Relaxed structures from a DFT study of an adatom of N on free-standing monolayer 1T-SnS2

They can include metastable forms and reference structures, such as a clean host or a free molecule. Learned potentials proposed many of the starting structures, and made any amorphous part.

A slab (NS72Sn36, charge +2, net moment 1 μB), relaxed in r2SCAN+rVV10:
109
Lattice="21.931 0 0 -10.9655 18.9928 0 0 0 19" pbc="T T F"
S 5.609 1.116 7.416
S 16.322 1.115 7.417
S 1.826 1.019 7.523
S 20.104 1.018 7.524
S 0 4.227 7.527
S 3.659 4.22 7.535
S 7.33 4.245 7.536
S 10.965 4.226 7.549
S 14.6 4.244 7.536
S 18.271 4.22 7.535
S 9.16 1.05 7.563
S 12.771 1.05 7.563
S -1.827 7.4 7.57
S 1.827 7.4 7.571
S 5.481 7.392 7.573
S 9.137 7.39 7.568
S 12.792 7.39 7.567
S 16.449 7.391 7.572
S 10.965 10.534 7.59
S -3.658 10.57 7.609
S 0 10.568 7.609
S 3.658 10.57 7.611
S 7.303 10.553 7.606
S 14.627 10.553 7.604
S -5.502 13.738 7.648
S -1.834 13.723 7.63
S 1.835 13.723 7.631
S 9.128 13.702 7.647
S 12.802 13.702 7.646
S -3.679 16.874 7.617
S 0 16.878 7.618
S 3.68 16.873 7.618
S 5.502 13.738 7.651
S 10.965 16.806 7.737
S -7.422 16.88 7.707
S 7.422 16.88 7.709
Sn 3.856 0.122 8.768
Sn 18.074 0.122 8.77
Sn 7.367 0.002 9.031
Sn 14.563 0.002 9.032
Sn 0 0.063 8.955
Sn -1.829 3.21 8.993
Sn 1.829 3.21 8.994
Sn 5.517 3.217 8.984
Sn 9.15 3.177 9.017
Sn 12.78 3.177 9.018
Sn 16.414 3.218 8.983
Sn 7.315 6.34 9.033
Sn 10.965 6.33 9.033
Sn 14.615 6.34 9.032
Sn -3.655 6.352 9.026
Sn 0 6.355 9.027
Sn 3.655 6.352 9.028
Sn 10.965 0.003 9.061
Sn -5.475 9.49 9.062
Sn -1.826 9.507 9.066
Sn 1.826 9.507 9.067
Sn 5.474 9.49 9.065
Sn 9.129 9.468 9.059
Sn 12.802 9.468 9.058
Sn 7.294 12.62 9.11
Sn 10.965 12.57 9.087
Sn 14.636 12.62 9.107
Sn -3.649 12.66 9.1
Sn 0 12.662 9.096
Sn 3.649 12.66 9.102
Sn -5.47 15.818 9.128
Sn -1.821 15.82 9.092
Sn 1.821 15.82 9.093
Sn 5.47 15.818 9.131
Sn 9.162 15.687 9.185
Sn 12.768 15.688 9.183
S 3.633 2.029 10.4
S 18.297 2.03 10.401
S 0 2.137 10.448
S 7.288 2.114 10.464
S 10.965 2.12 10.502
S 14.643 2.114 10.464
S -1.831 5.266 10.485
S 1.83 5.266 10.486
S 5.467 5.255 10.491
S 9.133 5.266 10.495
S 12.797 5.266 10.495
S 16.463 5.256 10.49
S -3.651 8.43 10.522
S 0 8.43 10.522
S 3.65 8.43 10.524
S 7.3 8.418 10.524
S 10.965 8.421 10.517
S 14.631 8.418 10.522
S -5.552 18.01 10.462
S -1.836 17.95 10.54
S 1.835 17.95 10.54
S 5.551 18.01 10.465
S -5.474 11.593 10.562
S -1.827 11.603 10.557
S 1.826 11.603 10.559
S 5.473 11.593 10.565
S 9.128 11.558 10.555
S 12.804 11.558 10.553
S 10.966 14.61 10.634
S -7.297 14.762 10.61
S -3.652 14.786 10.578
S 0 14.778 10.565
S 3.651 14.786 10.58
S 7.297 14.762 10.613
S -9.542 17.84 10.858
S 9.543 17.839 10.859
N 10.967 17.379 11.584

A slab (NS72Sn36, net moment 1 μB), relaxed in r2SCAN+rVV10:
109
Lattice="21.931 0 0 -10.9655 18.9928 0 0 0 19" pbc="T T F"
S 9.145 1.069 7.741
S 12.797 1.062 7.746
S 16.441 7.385 7.741
S -3.643 10.537 7.719
S 0.023 10.535 7.744
S 14.608 10.552 7.747
S -5.47 13.698 7.723
S -1.804 13.704 7.712
S 1.855 13.708 7.749
S -3.63 16.879 7.722
S 0.023 16.881 7.724
S 5.491 1.074 7.783
S 16.454 1.055 7.804
S 7.287 4.223 7.806
S 10.954 4.232 7.764
S 14.616 4.224 7.762
S 18.275 4.216 7.795
S -1.813 7.371 7.76
S 1.838 7.365 7.803
S 5.476 7.374 7.816
S 9.125 7.397 7.798
S 12.778 7.398 7.765
S 3.672 10.543 7.787
S 7.316 10.565 7.82
S 10.953 10.582 7.815
S 5.505 13.721 7.815
S 12.778 13.731 7.816
S -7.269 16.869 7.781
S 3.678 16.878 7.773
S 20.112 1.044 7.943
S 0.016 4.195 7.858
S 3.623 4.182 7.876
S 9.15 13.765 7.89
S 7.338 16.882 7.883
S 1.766 0.969 8.067
S 10.987 16.978 8.082
Sn 14.599 0.002 9.235
Sn 9.137 3.171 9.236
Sn 12.783 3.173 9.222
Sn 10.96 6.338 9.242
Sn 14.611 6.34 9.221
Sn -3.667 6.352 9.223
Sn -5.477 9.496 9.196
Sn -1.819 9.491 9.2
Sn 1.834 9.491 9.242
Sn 12.79 9.502 9.241
Sn -7.283 12.641 9.22
Sn -3.633 12.647 9.176
Sn 0.014 12.654 9.195
Sn 3.662 12.658 9.247
Sn -5.437 15.8 9.194
Sn -1.801 15.817 9.177
Sn 1.837 15.823 9.209
Sn -7.204 18.981 9.247
Sn -3.611 18.984 9.206
Sn 0.008 18.991 9.199
Sn 18.214 0.006 9.343
Sn 5.481 3.168 9.311
Sn 16.427 3.178 9.257
Sn 20.068 3.216 9.325
Sn -0.002 6.329 9.269
Sn 3.652 6.325 9.295
Sn 7.309 6.332 9.274
Sn 5.484 9.494 9.273
Sn 9.136 9.5 9.278
Sn 7.311 12.665 9.307
Sn 10.961 12.668 9.327
Sn -9.084 15.772 9.297
Sn 5.479 15.829 9.287
Sn 1.809 3.157 9.408
Sn 9.129 15.84 9.433
Sn 21.776 0.08 9.6
S -3.614 14.754 10.648
S 7.336 2.086 10.708
S 10.963 2.103 10.681
S 14.587 2.119 10.7
S 9.145 5.271 10.717
S 12.789 5.281 10.692
S 16.428 5.304 10.695
S -1.874 5.351 10.737
S 3.652 8.45 10.735
S 7.31 8.438 10.741
S 10.974 8.439 10.72
S 14.629 8.45 10.681
S -3.661 8.464 10.672
S -0.007 8.456 10.701
S -5.452 11.591 10.662
S -1.818 11.605 10.656
S 1.82 11.608 10.693
S 5.469 11.6 10.741
S 12.827 11.6 10.721
S -7.201 14.703 10.717
S 0.006 14.765 10.659
S 3.633 14.768 10.713
S -5.384 17.902 10.699
S -1.801 17.924 10.662
S 1.804 17.934 10.68
S 3.689 2.068 10.801
S 18.211 2.152 10.77
S 1.827 5.313 10.787
S 5.492 5.277 10.762
S 9.135 11.591 10.771
S 7.268 14.75 10.806
S 10.993 14.747 10.829
S 5.394 17.944 10.754
S -0.103 2.302 10.895
S 8.929 17.931 10.919
S -8.679 17.626 11.133
N -9.972 18.519 11.288

A slab (NS72Sn36, charge +1), relaxed in r2SCAN+rVV10:
109
Lattice="21.931 0 0 -10.9655 18.9928 0 0 0 19" pbc="T T F"
S 5.605 1.133 7.646
S -5.478 13.704 7.745
S 9.168 1.062 7.791
S 12.8 1.05 7.831
S 0.005 4.217 7.805
S 3.644 4.216 7.813
S 7.321 4.246 7.803
S 10.967 4.223 7.81
S 14.615 4.209 7.81
S 18.263 4.212 7.802
S -1.822 7.385 7.772
S 1.837 7.393 7.803
S 5.488 7.396 7.831
S 9.134 7.396 7.831
S 12.78 7.377 7.8
S 16.44 7.373 7.769
S -3.646 10.546 7.754
S 14.608 10.523 7.762
S 0.016 10.56 7.792
S 3.671 10.567 7.838
S 10.947 10.554 7.838
S -1.815 13.724 7.781
S 1.847 13.727 7.834
S 12.763 13.671 7.792
S -7.343 16.877 7.775
S -3.66 16.894 7.782
S 0.008 16.888 7.822
S 1.759 0.991 7.917
S 16.449 1.041 7.86
S 20.095 1.037 7.905
S 7.316 10.575 7.872
S 5.504 13.732 7.895
S 3.672 16.881 7.871
S 9.15 13.76 7.95
S 7.341 16.876 7.954
S 10.97 16.947 8.066
Sn 3.837 0.11 8.962
Sn 7.359 0.004 9.227
Sn -3.661 6.345 9.241
Sn -5.47 9.478 9.223
Sn -1.822 9.497 9.234
Sn -3.641 12.648 9.222
Sn 14.653 12.6 9.221
Sn 12.818 15.691 9.231
Sn -5.47 15.792 9.222
Sn 10.974 0.001 9.289
Sn 14.605 0.003 9.324
Sn -1.856 3.215 9.291
Sn 1.811 3.197 9.306
Sn 5.498 3.218 9.254
Sn 9.148 3.175 9.268
Sn 12.79 3.167 9.287
Sn 16.433 3.174 9.295
Sn -0.003 6.347 9.255
Sn 7.314 6.344 9.296
Sn 10.964 6.328 9.285
Sn 14.617 6.327 9.26
Sn 3.652 6.352 9.281
Sn 1.829 9.505 9.277
Sn 5.48 9.504 9.314
Sn 9.131 9.485 9.32
Sn 12.792 9.474 9.268
Sn 10.952 12.612 9.345
Sn 0.007 12.661 9.268
Sn 3.655 12.664 9.324
Sn -1.816 15.817 9.261
Sn 1.828 15.826 9.31
Sn 18.229 0.014 9.379
Sn 7.303 12.66 9.377
Sn 5.473 15.828 9.377
Sn 21.816 0.085 9.49
Sn 9.123 15.829 9.485
S -5.611 17.955 10.635
S 3.663 2.023 10.662
S 7.283 2.088 10.7
S 10.947 2.111 10.749
S -1.845 5.325 10.728
S 1.834 5.297 10.748
S 12.793 5.279 10.743
S 16.447 5.297 10.729
S -3.654 8.449 10.701
S -0.007 8.448 10.723
S 14.634 8.443 10.714
S -5.461 11.579 10.689
S -1.835 11.607 10.709
S 12.827 11.59 10.735
S -7.228 14.67 10.703
S -3.66 14.773 10.701
S -0.015 14.768 10.748
S -1.866 17.934 10.735
S 14.604 2.124 10.769
S 18.256 2.152 10.785
S -0.048 2.259 10.808
S 5.473 5.268 10.753
S 9.131 5.264 10.752
S 3.646 8.442 10.759
S 7.303 8.43 10.781
S 10.975 8.431 10.758
S 1.812 11.604 10.758
S 5.468 11.595 10.808
S 9.141 11.578 10.82
S 3.632 14.768 10.805
S 1.798 17.938 10.778
S 5.439 17.951 10.831
S 10.993 14.72 10.869
S 7.283 14.754 10.88
S 9.048 17.962 10.929
N -9.875 18.468 11.213
S -9.064 17.19 11.354

A slab (NS72Sn36, charge +2, net moment 1 μB), relaxed in HSE06:
109
Lattice="21.9573 0 0 -10.9787 19.0156 0 0 0 19" pbc="T T F"
S 5.627 1.127 7.414
S 16.332 1.127 7.415
S 0.001 4.229 7.544
S 1.82 1.009 7.555
S 20.139 1.009 7.555
S 9.175 1.059 7.574
S 12.784 1.059 7.574
S 3.664 4.223 7.552
S 10.979 4.237 7.575
S 18.294 4.223 7.552
S 7.343 4.255 7.557
S 14.615 4.254 7.557
S -1.83 7.406 7.584
S 1.831 7.406 7.584
S 5.49 7.398 7.593
S 9.151 7.397 7.597
S 12.807 7.397 7.596
S 16.468 7.398 7.592
S 10.979 10.539 7.609
S -3.663 10.58 7.619
S 0.001 10.578 7.615
S 3.664 10.58 7.621
S 7.314 10.56 7.622
S 14.644 10.56 7.621
S -1.837 13.74 7.631
S 1.838 13.74 7.632
S -3.682 16.897 7.618
S 0.001 16.902 7.62
S 3.683 16.897 7.62
S 9.14 13.711 7.653
S 12.818 13.711 7.653
S -5.509 13.755 7.655
S 5.51 13.755 7.657
S -7.436 16.905 7.721
S 7.437 16.905 7.722
S 10.979 16.826 7.759
Sn 3.877 0.13 8.747
Sn 18.081 0.13 8.748
Sn 7.383 0.002 9.021
Sn 14.575 0.002 9.022
Sn 0 0.055 8.99
Sn -1.831 3.213 8.997
Sn 1.832 3.213 8.997
Sn 5.526 3.225 8.983
Sn 9.163 3.183 9.025
Sn 12.795 3.183 9.025
Sn 16.432 3.225 8.983
Sn 7.325 6.349 9.044
Sn 14.633 6.349 9.044
Sn -3.658 6.36 9.028
Sn 0.001 6.362 9.024
Sn 3.659 6.36 9.029
Sn 10.979 0.003 9.054
Sn 10.979 6.338 9.051
Sn -5.48 9.502 9.063
Sn -1.827 9.519 9.059
Sn 1.829 9.519 9.06
Sn 5.481 9.502 9.065
Sn 9.139 9.478 9.069
Sn 12.819 9.478 9.068
Sn 7.303 12.633 9.103
Sn 10.979 12.58 9.083
Sn 14.656 12.633 9.101
Sn -3.653 12.676 9.089
Sn 0.001 12.678 9.082
Sn 3.654 12.676 9.09
Sn -5.476 15.839 9.115
Sn -1.822 15.839 9.076
Sn 1.823 15.839 9.077
Sn 5.477 15.839 9.117
Sn 9.179 15.696 9.178
Sn 12.78 15.696 9.177
S 3.647 2.027 10.378
S 18.312 2.028 10.378
S 0.001 2.149 10.441
S 7.296 2.113 10.445
S 14.662 2.113 10.446
S -5.549 18.036 10.431
S 5.55 18.036 10.432
S 10.979 2.118 10.489
S -1.833 5.274 10.469
S 1.834 5.274 10.47
S 5.473 5.262 10.479
S 9.143 5.27 10.492
S 12.815 5.271 10.492
S 16.485 5.263 10.479
S -3.652 8.443 10.505
S 0 8.443 10.501
S 3.652 8.443 10.507
S 7.305 8.43 10.516
S 10.979 8.433 10.514
S 14.653 8.431 10.515
S -5.477 11.611 10.541
S -1.827 11.621 10.531
S 1.828 11.62 10.532
S 5.478 11.611 10.543
S 9.137 11.575 10.538
S 12.822 11.575 10.537
S -3.655 14.806 10.548
S 0 14.797 10.534
S 3.655 14.806 10.549
S -1.835 17.969 10.513
S 1.835 17.969 10.514
S 10.98 14.618 10.614
S -7.305 14.782 10.584
S 7.307 14.782 10.586
S -9.57 17.839 10.871
S 9.571 17.839 10.872
N 10.979 17.365 11.586

A slab (NS72Sn36, charge +1), relaxed in HSE06:
109
Lattice="21.9573 0 0 -10.9787 19.0156 0 0 0 19" pbc="T T F"
S 5.617 1.138 7.627
S 16.464 7.385 7.746
S 14.627 10.546 7.748
S -3.651 10.564 7.741
S -5.49 13.729 7.745
S 16.473 1.041 7.839
S 9.181 1.064 7.768
S 12.817 1.051 7.803
S 0.009 4.217 7.802
S 3.648 4.219 7.802
S 10.983 4.23 7.78
S 14.638 4.215 7.781
S 18.294 4.215 7.785
S 7.331 4.253 7.779
S -1.821 7.394 7.756
S 1.837 7.4 7.79
S 5.492 7.404 7.81
S 9.146 7.406 7.802
S 12.799 7.391 7.772
S 0.014 10.573 7.777
S 3.671 10.579 7.82
S 7.321 10.587 7.847
S 10.96 10.571 7.817
S -1.821 13.743 7.771
S 1.845 13.742 7.816
S 12.778 13.697 7.794
S -7.366 16.899 7.802
S -3.668 16.916 7.774
S 0.006 16.908 7.803
S 3.675 16.899 7.848
S 1.761 0.981 7.94
S 20.13 1.033 7.906
S 5.506 13.747 7.875
S 9.157 13.776 7.932
S 7.35 16.894 7.94
S 10.991 16.97 8.088
Sn 3.86 0.121 8.943
Sn 7.377 0.007 9.198
Sn 5.512 3.231 9.224
Sn 9.164 3.182 9.227
Sn 12.809 3.173 9.242
Sn 10.98 6.338 9.24
Sn 14.637 6.336 9.217
Sn -3.664 6.352 9.206
Sn -0.003 6.354 9.228
Sn -5.477 9.492 9.189
Sn -1.826 9.51 9.204
Sn 1.83 9.517 9.247
Sn 12.807 9.487 9.231
Sn 14.667 12.618 9.205
Sn -3.648 12.666 9.199
Sn 0.005 12.677 9.239
Sn 12.821 15.701 9.247
Sn -5.478 15.819 9.21
Sn -1.818 15.839 9.234
Sn 10.991 0.003 9.251
Sn 14.623 0.003 9.284
Sn -1.856 3.216 9.27
Sn 1.819 3.2 9.291
Sn 16.455 3.178 9.256
Sn 3.657 6.36 9.25
Sn 7.326 6.356 9.256
Sn 5.485 9.515 9.277
Sn 9.141 9.496 9.278
Sn 10.957 12.625 9.318
Sn 3.656 12.679 9.29
Sn 7.308 12.672 9.339
Sn 1.829 15.845 9.275
Sn 5.476 15.847 9.341
Sn 18.248 0.011 9.351
Sn 21.833 0.082 9.5
Sn 9.126 15.841 9.464
S 3.687 2.04 10.625
S -5.468 11.592 10.649
S -5.598 17.992 10.599
S 7.301 2.097 10.65
S 10.965 2.118 10.692
S 14.622 2.128 10.712
S 18.274 2.154 10.74
S -1.848 5.333 10.686
S 1.838 5.307 10.709
S 5.487 5.282 10.705
S 9.147 5.274 10.694
S 12.81 5.287 10.683
S 16.466 5.304 10.674
S 7.313 8.44 10.726
S 10.988 8.44 10.701
S -3.66 8.459 10.652
S -0.008 8.459 10.678
S 3.652 8.454 10.712
S 14.651 8.451 10.66
S -1.838 11.621 10.666
S 1.814 11.618 10.712
S 12.838 11.599 10.692
S -7.24 14.694 10.682
S -3.662 14.794 10.665
S -0.015 14.788 10.703
S -1.858 17.96 10.689
S 1.802 17.962 10.725
S -0.046 2.262 10.783
S 5.472 11.607 10.757
S 9.143 11.583 10.769
S 10.99 14.718 10.836
S 3.634 14.786 10.756
S 7.281 14.766 10.834
S 5.438 17.971 10.781
S 9.039 17.977 10.898
N -9.897 18.476 11.224
S -9.092 17.207 11.373

A slab (NS72Sn36, net moment 1 μB), relaxed in HSE06:
109
Lattice="21.9573 0 0 -10.9787 19.0156 0 0 0 19" pbc="T T F"
S -3.65 10.553 7.736
S -5.48 13.718 7.747
S -1.81 13.721 7.732
S -3.637 16.898 7.743
S 0.021 16.901 7.743
S 5.512 1.081 7.782
S 9.161 1.068 7.754
S 12.814 1.062 7.765
S 16.473 1.053 7.827
S 7.3 4.23 7.811
S 10.97 4.237 7.776
S 14.635 4.229 7.779
S 18.295 4.218 7.81
S -1.819 7.381 7.77
S 1.837 7.373 7.809
S 5.481 7.382 7.82
S 9.139 7.407 7.804
S 12.795 7.409 7.779
S 16.46 7.396 7.756
S 0.019 10.549 7.758
S 3.672 10.555 7.796
S 7.321 10.577 7.828
S 10.967 10.597 7.83
S 14.624 10.572 7.768
S 1.852 13.725 7.766
S 5.507 13.737 7.831
S -7.288 16.896 7.82
S 3.678 16.898 7.794
S 0.015 4.198 7.865
S 3.628 4.184 7.881
S 9.155 13.78 7.91
S 12.791 13.76 7.852
S 7.342 16.901 7.91
S 20.137 1.035 7.97
S 1.771 0.959 8.09
S 10.99 16.997 8.12
Sn 3.788 0.002 9.233
Sn 10.989 -0.002 9.202
Sn 14.616 0.001 9.241
Sn 9.151 3.177 9.23
Sn 12.799 3.177 9.224
Sn 10.974 6.346 9.237
Sn 14.628 6.348 9.221
Sn -3.672 6.359 9.221
Sn -5.485 9.509 9.198
Sn -1.824 9.502 9.198
Sn 1.834 9.5 9.235
Sn 12.804 9.514 9.243
Sn -7.294 12.66 9.234
Sn -3.641 12.664 9.182
Sn 0.011 12.668 9.196
Sn 3.662 12.671 9.245
Sn -5.448 15.82 9.206
Sn -1.805 15.836 9.181
Sn 1.836 15.841 9.213
Sn -3.608 19.008 9.204
Sn 5.493 3.176 9.299
Sn 16.446 3.181 9.261
Sn 20.092 3.218 9.322
Sn -0.004 6.335 9.259
Sn 3.655 6.33 9.283
Sn 7.318 6.34 9.263
Sn 5.487 9.504 9.263
Sn 9.145 9.51 9.271
Sn 7.315 12.677 9.305
Sn 10.967 12.68 9.334
Sn -9.111 15.792 9.337
Sn 5.48 15.846 9.292
Sn 18.233 0.005 9.355
Sn 1.81 3.156 9.399
Sn 9.131 15.852 9.446
Sn 21.796 0.071 9.622
S -1.822 11.617 10.642
S -3.618 14.775 10.64
S 0.004 14.782 10.647
S -1.802 17.947 10.65
S 7.346 2.094 10.685
S 10.975 2.109 10.665
S 14.603 2.123 10.689
S 5.498 5.285 10.735
S 9.155 5.28 10.694
S 12.802 5.289 10.676
S 16.448 5.312 10.68
S -1.876 5.359 10.716
S 7.315 8.445 10.716
S 10.984 8.448 10.7
S -3.666 8.472 10.656
S -0.007 8.463 10.68
S 3.654 8.456 10.71
S 14.645 8.459 10.666
S -5.457 11.602 10.653
S 1.82 11.618 10.675
S 5.471 11.608 10.721
S 12.838 11.611 10.711
S -7.201 14.716 10.718
S 3.633 14.782 10.7
S -5.393 17.941 10.681
S 1.805 17.955 10.67
S 5.396 17.963 10.747
S 3.702 2.068 10.774
S 18.231 2.156 10.758
S 1.83 5.316 10.76
S 9.137 11.595 10.754
S 10.983 14.744 10.832
S 7.266 14.761 10.796
S -0.107 2.31 10.875
S 8.934 17.948 10.92
S -8.701 17.612 11.133
N -9.926 18.592 11.268

A slab (NS72Sn36, charge -1), relaxed in r2SCAN+rVV10:
109
Lattice="21.931 0 0 -10.9655 18.9928 0 0 0 19" pbc="T T F"
S -3.635 10.532 7.738
S -5.447 13.682 7.741
S -1.79 13.696 7.732
S -3.607 16.868 7.741
S 0.028 16.875 7.741
S 5.468 1.054 7.835
S 9.131 1.063 7.77
S 12.785 1.064 7.761
S 16.438 1.063 7.807
S 7.275 4.212 7.827
S 10.942 4.231 7.783
S 14.604 4.229 7.777
S 18.263 4.224 7.804
S -1.819 7.379 7.77
S 1.834 7.372 7.809
S 5.473 7.378 7.819
S 9.121 7.397 7.807
S 12.772 7.402 7.783
S 16.435 7.389 7.758
S 0.024 10.535 7.76
S 3.67 10.545 7.794
S 7.313 10.566 7.823
S 10.955 10.588 7.831
S 14.609 10.555 7.77
S 1.855 13.706 7.764
S 5.499 13.719 7.816
S 12.785 13.729 7.839
S -7.217 16.827 7.764
S 3.667 16.878 7.778
S 0.007 4.213 7.863
S 3.62 4.19 7.884
S 9.147 13.763 7.891
S 7.32 16.879 7.87
S 20.107 1.052 7.951
S 1.738 1.011 8.061
S 10.958 16.98 8.065
Sn 14.594 0.002 9.242
Sn 12.772 3.174 9.239
Sn 14.603 6.344 9.238
Sn 18.261 6.353 9.236
Sn -5.476 9.498 9.216
Sn -1.82 9.489 9.218
Sn -3.63 12.645 9.199
Sn -7.269 12.651 9.248
Sn 0.016 12.653 9.213
Sn -5.433 15.799 9.219
Sn -1.801 15.814 9.2
Sn 1.838 15.825 9.224
Sn -3.625 18.962 9.246
Sn 0.002 18.986 9.219
Sn 18.212 0.009 9.337
Sn 5.455 3.15 9.342
Sn 9.12 3.163 9.258
Sn 16.421 3.181 9.268
Sn 20.063 3.216 9.333
Sn -0.008 6.327 9.276
Sn 3.645 6.317 9.298
Sn 7.299 6.327 9.28
Sn 10.951 6.339 9.255
Sn 1.834 9.488 9.251
Sn 5.484 9.496 9.275
Sn 9.135 9.508 9.283
Sn 12.786 9.513 9.26
Sn 3.665 12.66 9.255
Sn 7.317 12.677 9.305
Sn 10.965 12.694 9.348
Sn -9.066 15.793 9.3
Sn 5.482 15.836 9.285
Sn -7.244 18.948 9.297
Sn 1.797 3.147 9.418
Sn 9.139 15.863 9.425
Sn 21.788 0.083 9.616
S 7.333 2.088 10.737
S 10.959 2.107 10.699
S 14.577 2.123 10.71
S 9.139 5.275 10.729
S 12.779 5.284 10.707
S 16.417 5.308 10.707
S -1.89 5.359 10.746
S 7.308 8.441 10.743
S 10.967 8.44 10.73
S 14.621 8.448 10.698
S -3.663 8.457 10.689
S -0.008 8.456 10.712
S 3.653 8.45 10.738
S -5.444 11.567 10.686
S -1.811 11.595 10.676
S 1.826 11.606 10.705
S 5.473 11.602 10.742
S 12.825 11.598 10.74
S -7.155 14.663 10.741
S -3.596 14.738 10.668
S 0.017 14.762 10.678
S 3.638 14.771 10.719
S -5.311 17.859 10.739
S -1.775 17.924 10.687
S 1.809 17.937 10.694
S 3.668 2.122 10.836
S 18.19 2.161 10.775
S 1.817 5.322 10.79
S 5.491 5.289 10.77
S 9.131 11.591 10.775
S 7.265 14.758 10.798
S 10.963 14.755 10.841
S 5.38 17.952 10.753
S -0.127 2.324 10.906
S 8.891 17.943 10.91
S -8.685 17.677 11.028
N -10.024 18.452 11.268

A slab (NS72Sn36, charge -2, net moment 1 μB), relaxed in r2SCAN+rVV10:
109
Lattice="21.931 0 0 -10.9655 18.9928 0 0 0 19" pbc="T T F"
S 1.855 1.153 7.495
S 20.103 1.163 7.504
S 10.96 16.766 7.474
S 3.679 4.244 7.609
S 7.316 4.204 7.648
S 18.259 4.241 7.617
S 0.003 4.269 7.584
S -1.834 7.415 7.587
S 1.84 7.415 7.589
S 5.489 7.391 7.611
S 9.142 7.367 7.618
S 12.798 7.365 7.617
S 16.451 7.39 7.607
S 7.303 10.54 7.607
S 10.968 10.51 7.585
S 14.632 10.54 7.599
S -3.65 10.555 7.601
S 0.002 10.566 7.596
S 3.654 10.552 7.608
S -5.46 13.712 7.619
S -1.819 13.725 7.617
S 1.82 13.725 7.621
S 5.458 13.706 7.633
S 9.112 13.674 7.59
S 12.821 13.673 7.578
S -7.272 16.788 7.596
S 7.261 16.753 7.597
S 0.002 16.879 7.65
S 9.136 1.046 7.674
S 12.813 1.044 7.686
S 16.461 1.041 7.719
S 5.504 1.058 7.668
S 10.973 4.199 7.655
S 14.631 4.196 7.66
S -3.641 16.884 7.65
S 3.641 16.884 7.662
Sn 0.003 0.047 8.79
Sn 10.963 12.64 9.029
Sn 9.148 15.807 9.038
Sn 12.767 15.792 9.025
Sn 3.663 0.018 9.091
Sn -1.815 3.174 9.07
Sn 1.818 3.183 9.06
Sn 5.469 3.176 9.124
Sn 9.137 3.155 9.128
Sn 12.81 3.153 9.137
Sn 16.479 3.166 9.146
Sn -3.646 6.333 9.072
Sn 0.003 6.344 9.051
Sn 3.653 6.338 9.071
Sn 7.311 6.329 9.09
Sn 10.971 6.319 9.096
Sn 14.631 6.327 9.09
Sn -5.479 9.494 9.067
Sn -1.825 9.501 9.057
Sn 1.829 9.501 9.061
Sn 5.485 9.497 9.075
Sn 9.135 9.49 9.069
Sn 12.802 9.489 9.065
Sn -7.303 12.661 9.076
Sn -3.655 12.663 9.077
Sn 0.002 12.667 9.072
Sn 3.657 12.66 9.087
Sn 7.305 12.664 9.087
Sn -5.493 15.826 9.115
Sn -1.83 15.827 9.105
Sn 1.836 15.826 9.112
Sn 5.494 15.826 9.129
Sn 0.006 18.985 9.132
Sn -3.661 18.973 9.153
Sn 3.678 18.969 9.177
Sn 7.341 18.983 9.177
S 0.014 2.155 10.491
S -1.816 5.313 10.526
S 1.834 5.309 10.525
S 3.656 8.449 10.536
S 7.316 8.44 10.544
S 10.969 8.434 10.537
S 14.62 8.446 10.539
S -3.65 8.452 10.532
S 0.003 8.46 10.522
S -5.482 11.583 10.54
S -1.822 11.598 10.534
S 1.821 11.594 10.539
S 9.143 11.57 10.525
S 12.793 11.574 10.517
S 10.967 14.652 10.501
S 7.309 2.119 10.594
S 10.966 2.118 10.597
S 14.625 2.121 10.615
S 3.643 2.237 10.585
S 18.303 2.283 10.625
S 5.495 5.305 10.558
S 9.143 5.282 10.569
S 12.793 5.284 10.572
S 16.441 5.315 10.563
S 5.488 11.578 10.552
S -7.291 14.729 10.554
S 3.639 14.741 10.57
S 7.296 14.727 10.573
S -3.642 14.75 10.56
S -0.002 14.759 10.562
S -5.4 17.878 10.627
S -1.815 17.931 10.593
S 1.805 17.929 10.602
S -9.502 17.769 10.682
S 5.364 17.847 10.67
S 9.555 17.779 10.712
N 11.005 17.549 11.526
